Relaxed structures: P42/mmc PtS(101) on Pm-3m CsPbF3(110)

4 cells of PtS(101) on 3 of CsPbF3(110), with [010] along [1-10]; the film is strained by +2.3% and −2.3% in the plane and −0.5% along its normal. The learned potential PET-MAD placed the film on the substrate, for up to three pairs of terminations. DFT then relaxed up to 6 Å on each side of the interface, with the rest of the substrate held and the rest of the film rigid, and the same atoms of each slab alone.

The interface (18 Cs, 54 F, 18 Pb, 64 Pt and 64 S atoms), relaxed in r2SCAN+rVV10:
218
Lattice="0 6.7903 0 -14.4045 0 0 0 0 56" pbc="T T F"
F -12.004 2.374 6.736
F -7.203 2.374 6.736
F -2.401 2.374 6.736
Pb -12.008 0.246 7.459
Pb -7.207 0.246 7.459
Pb -2.405 0.246 7.459
F -14.403 0.367 7.845
F -9.601 0.367 7.845
F -4.8 0.367 7.845
Cs -9.604 3.562 7.753
Cs -4.803 3.562 7.753
Cs -0.001 3.562 7.753
F -12.019 5.195 9.168
F -7.217 5.195 9.168
F -2.416 5.195 9.168
F -12.006 1.35 9.38
F -7.204 1.35 9.38
F -2.403 1.35 9.38
Cs -14.4 0.016 10.902
Cs -9.599 0.016 10.902
Cs -4.798 0.016 10.902
Pb -11.996 3.43 10.852
Pb -7.195 3.43 10.852
Pb -2.393 3.43 10.852
F -14.387 3.486 11.057
F -9.585 3.486 11.057
F -4.784 3.486 11.057
F -12.004 1.698 12.538
F -7.202 1.698 12.538
F -2.401 1.698 12.538
F -12.004 5.093 12.538
F -7.202 5.093 12.538
F -2.401 5.093 12.538
Pb -12.004 0 14.236
F -9.603 0 14.236
Pb -7.202 0 14.236
F -4.801 0 14.236
Pb -2.401 0 14.236
F 0 0 14.236
Cs -9.603 3.395 14.236
Cs -4.801 3.395 14.236
Cs 0 3.395 14.236
F -12.004 1.698 15.933
F -7.202 1.698 15.933
F -2.401 1.698 15.933
F -12.004 5.093 15.933
F -7.202 5.093 15.933
F -2.401 5.093 15.933
Cs -9.603 0 17.631
Cs -4.801 0 17.631
Cs 0 0 17.631
Pb -12.004 3.395 17.631
F -9.603 3.395 17.631
Pb -7.202 3.395 17.631
F -4.801 3.395 17.631
Pb -2.401 3.395 17.631
F 0 3.395 17.631
F -12.004 1.698 19.329
F -7.202 1.698 19.329
F -2.401 1.698 19.329
F -12.004 5.093 19.329
F -7.202 5.093 19.329
F -2.401 5.093 19.329
F -9.59 0.049 20.734
F -4.817 0.037 20.714
Cs -0.064 3.312 20.712
F -14.397 0.098 20.788
Cs -4.786 3.304 20.865
Pb -7.185 0.016 20.967
Pb -11.998 0.062 20.992
Cs -9.538 3.432 21.028
Pb -2.383 6.718 21.099
F -2.404 4.416 22.004
F -11.764 1.965 22.606
F -2.535 1.784 22.684
F -7.246 1.91 22.666
F -7.242 4.981 22.802
F -11.847 5.378 22.995
F -14.283 3.365 23.532
F -4.811 3.7 23.825
Cs -4.859 0.241 23.954
F -9.472 3.657 24.026
Cs -9.429 0.084 24.132
Pb -2.351 3.714 24.138
F -2.301 5.971 24.071
Cs -14.33 0.477 24.208
Pb -12.082 3.601 24.328
Pb -7.124 3.502 24.452
F -6.901 5.63 25.614
F -13.901 4.9 25.678
S -11.229 5.325 26.914
S -4.04 5.37 26.895
S -11.266 1.93 27.006
S -4.06 1.957 26.969
Pt -13.401 5.208 27.635
Pt -6.226 5.447 27.608
Pt -2.681 0.266 27.704
Pt -6.191 1.904 27.672
Pt -13.395 2.045 27.719
Pt -9.87 3.632 27.699
Pt -9.921 0.236 27.794
Pt -2.727 3.666 27.761
S -8.446 1.932 28.322
S -1.255 1.979 28.32
S -8.454 5.342 28.331
S -1.25 5.341 28.326
S -5.742 5.346 29.787
S -12.952 5.365 29.818
S -12.941 1.96 29.912
S -5.735 1.954 29.873
Pt -11.525 0.265 30.519
Pt -4.337 0.252 30.52
Pt -11.545 3.666 30.548
Pt -4.323 3.654 30.498
Pt -0.744 1.949 30.585
Pt -7.938 1.969 30.58
Pt -7.937 5.332 30.577
Pt -0.743 5.367 30.582
S -10.148 1.967 31.308
S -2.956 1.954 31.305
S -10.15 5.355 31.307
S -2.955 5.352 31.303
S -7.499 1.958 32.854
S -0.297 1.958 32.854
S -7.499 5.353 32.854
S -0.297 5.353 32.854
Pt -13.309 0.258 33.585
Pt -6.107 0.258 33.585
Pt -9.71 1.96 33.587
Pt -2.508 1.96 33.587
Pt -13.309 3.653 33.585
Pt -6.107 3.653 33.585
Pt -9.71 5.356 33.587
Pt -2.508 5.356 33.587
S -11.921 1.957 34.321
S -4.719 1.957 34.321
S -11.921 5.352 34.321
S -4.719 5.352 34.321
S -9.256 1.958 35.861
S -2.054 1.958 35.861
S -9.256 5.353 35.861
S -2.054 5.353 35.861
Pt -7.864 0.258 36.593
Pt -0.662 0.258 36.593
Pt -11.466 1.96 36.595
Pt -4.264 1.96 36.595
Pt -7.864 3.653 36.593
Pt -0.662 3.653 36.593
Pt -11.466 5.356 36.595
Pt -4.264 5.356 36.595
S -13.678 1.957 37.328
S -6.476 1.957 37.328
S -13.678 5.352 37.328
S -6.476 5.352 37.328
S -11.012 1.958 38.869
S -3.81 1.958 38.869
S -11.012 5.353 38.869
S -3.81 5.353 38.869
Pt -9.62 0.258 39.601
Pt -2.418 0.258 39.601
Pt -13.223 1.96 39.602
Pt -6.021 1.96 39.602
Pt -9.62 3.653 39.601
Pt -2.418 3.653 39.601
Pt -13.223 5.356 39.602
Pt -6.021 5.356 39.602
S -8.232 1.957 40.336
S -1.03 1.957 40.336
S -8.232 5.352 40.336
S -1.03 5.352 40.336
S -12.769 1.958 41.877
S -5.567 1.958 41.877
S -12.769 5.353 41.877
S -5.567 5.353 41.877
Pt -11.377 0.258 42.608
Pt -4.175 0.258 42.608
Pt -7.777 1.96 42.61
Pt -0.575 1.96 42.61
Pt -11.377 3.653 42.608
Pt -4.175 3.653 42.608
Pt -7.777 5.356 42.61
Pt -0.575 5.356 42.61
S -9.989 1.957 43.344
S -2.786 1.957 43.344
S -9.989 5.352 43.344
S -2.786 5.352 43.344
S -7.32 1.964 44.876
S -0.118 1.964 44.876
S -7.32 5.36 44.876
S -0.118 5.36 44.876
Pt -13.129 0.266 45.606
Pt -5.926 0.266 45.606
Pt -9.521 1.963 45.61
Pt -2.319 1.963 45.61
Pt -13.129 3.662 45.606
Pt -5.926 3.662 45.606
Pt -9.521 5.358 45.61
Pt -2.319 5.358 45.61
S -11.731 1.964 46.293
S -4.529 1.964 46.293
S -11.731 5.359 46.293
S -4.529 5.359 46.293
S -9.04 1.973 47.886
S -1.838 1.973 47.886
S -9.04 5.368 47.886
S -1.838 5.368 47.886
Pt -7.594 0.275 48.515
Pt -0.392 0.275 48.515
Pt -11.313 1.97 48.507
Pt -4.111 1.97 48.507
Pt -7.594 3.67 48.515
Pt -0.392 3.67 48.515
Pt -11.313 5.365 48.507
Pt -4.111 5.365 48.507
S -13.436 1.972 49.281
S -6.233 1.972 49.281
S -13.436 5.368 49.281
S -6.233 5.368 49.281

The strained slab of P42/mmc PtS(101) alone (64 Pt and 64 S atoms), relaxed in r2SCAN+rVV10:
128
Lattice="0 6.7903 0 -14.4045 0 0 0 0 35.84" pbc="T T F"
S -11.23 1.967 6.778
S -4.027 1.978 6.777
S -11.229 5.374 6.778
S -4.027 5.363 6.778
Pt -13.34 1.95 7.521
Pt -6.137 1.997 7.521
Pt -6.138 5.345 7.521
Pt -13.339 5.392 7.521
Pt -9.878 0.276 7.559
Pt -2.692 0.275 7.569
Pt -9.894 3.671 7.569
Pt -2.676 3.671 7.559
S -8.419 1.979 8.139
S -1.217 1.967 8.139
S -8.419 5.362 8.139
S -1.216 5.374 8.139
S -12.906 1.973 9.702
S -5.703 1.972 9.702
S -12.905 5.367 9.702
S -5.704 5.369 9.702
Pt -11.484 0.276 10.335
Pt -4.281 0.275 10.331
Pt -11.483 3.67 10.33
Pt -4.282 3.671 10.335
Pt -7.906 1.968 10.402
Pt -0.705 1.976 10.402
Pt -7.907 5.371 10.402
Pt -0.704 5.364 10.402
S -10.11 1.974 11.129
S -2.908 1.972 11.13
S -10.111 5.367 11.13
S -2.907 5.369 11.129
S -7.463 1.969 12.679
S -0.261 1.969 12.679
S -7.463 5.364 12.679
S -0.261 5.364 12.679
Pt -13.273 0.27 13.411
Pt -6.071 0.27 13.411
Pt -9.674 1.972 13.412
Pt -2.471 1.972 13.412
Pt -13.273 3.665 13.411
Pt -6.071 3.665 13.411
Pt -9.674 5.367 13.412
Pt -2.471 5.367 13.412
S -11.885 1.968 14.146
S -4.683 1.968 14.146
S -11.885 5.364 14.146
S -4.683 5.364 14.146
S -9.22 1.969 15.687
S -2.017 1.969 15.687
S -9.22 5.364 15.687
S -2.017 5.364 15.687
Pt -7.828 0.27 16.418
Pt -0.625 0.27 16.418
Pt -11.43 1.972 16.42
Pt -4.228 1.972 16.42
Pt -7.828 3.665 16.418
Pt -0.625 3.665 16.418
Pt -11.43 5.367 16.42
Pt -4.228 5.367 16.42
S -13.641 1.968 17.154
S -6.439 1.968 17.154
S -13.641 5.364 17.154
S -6.439 5.364 17.154
S -10.976 1.969 18.694
S -3.774 1.969 18.694
S -10.976 5.364 18.694
S -3.774 5.364 18.694
Pt -9.584 0.27 19.426
Pt -2.382 0.27 19.426
Pt -13.187 1.972 19.428
Pt -5.984 1.972 19.428
Pt -9.584 3.665 19.426
Pt -2.382 3.665 19.426
Pt -13.187 5.367 19.428
Pt -5.984 5.367 19.428
S -8.196 1.968 20.161
S -0.993 1.968 20.161
S -8.196 5.364 20.161
S -0.993 5.364 20.161
S -12.732 1.969 21.702
S -5.53 1.969 21.702
S -12.732 5.364 21.702
S -5.53 5.364 21.702
Pt -11.341 0.27 22.433
Pt -4.138 0.27 22.433
Pt -7.741 1.972 22.435
Pt -0.539 1.972 22.435
Pt -11.341 3.665 22.433
Pt -4.138 3.665 22.433
Pt -7.741 5.367 22.435
Pt -0.539 5.367 22.435
S -9.952 1.968 23.169
S -2.75 1.968 23.169
S -9.952 5.364 23.169
S -2.75 5.364 23.169
S -7.284 1.976 24.701
S -0.082 1.976 24.701
S -7.284 5.371 24.701
S -0.082 5.371 24.701
Pt -13.092 0.278 25.432
Pt -5.89 0.278 25.432
Pt -9.485 1.974 25.435
Pt -2.283 1.974 25.435
Pt -13.092 3.673 25.432
Pt -5.89 3.673 25.432
Pt -9.485 5.37 25.435
Pt -2.283 5.37 25.435
S -11.695 1.976 26.118
S -4.492 1.976 26.118
S -11.695 5.371 26.118
S -4.492 5.371 26.118
S -9.004 1.984 27.711
S -1.802 1.984 27.711
S -9.004 5.379 27.711
S -1.802 5.379 27.711
Pt -7.558 0.286 28.34
Pt -0.356 0.286 28.34
Pt -11.277 1.982 28.332
Pt -4.075 1.982 28.332
Pt -7.558 3.681 28.34
Pt -0.356 3.681 28.34
Pt -11.277 5.377 28.332
Pt -4.075 5.377 28.332
S -13.399 1.984 29.106
S -6.197 1.984 29.106
S -13.399 5.379 29.106
S -6.197 5.379 29.106
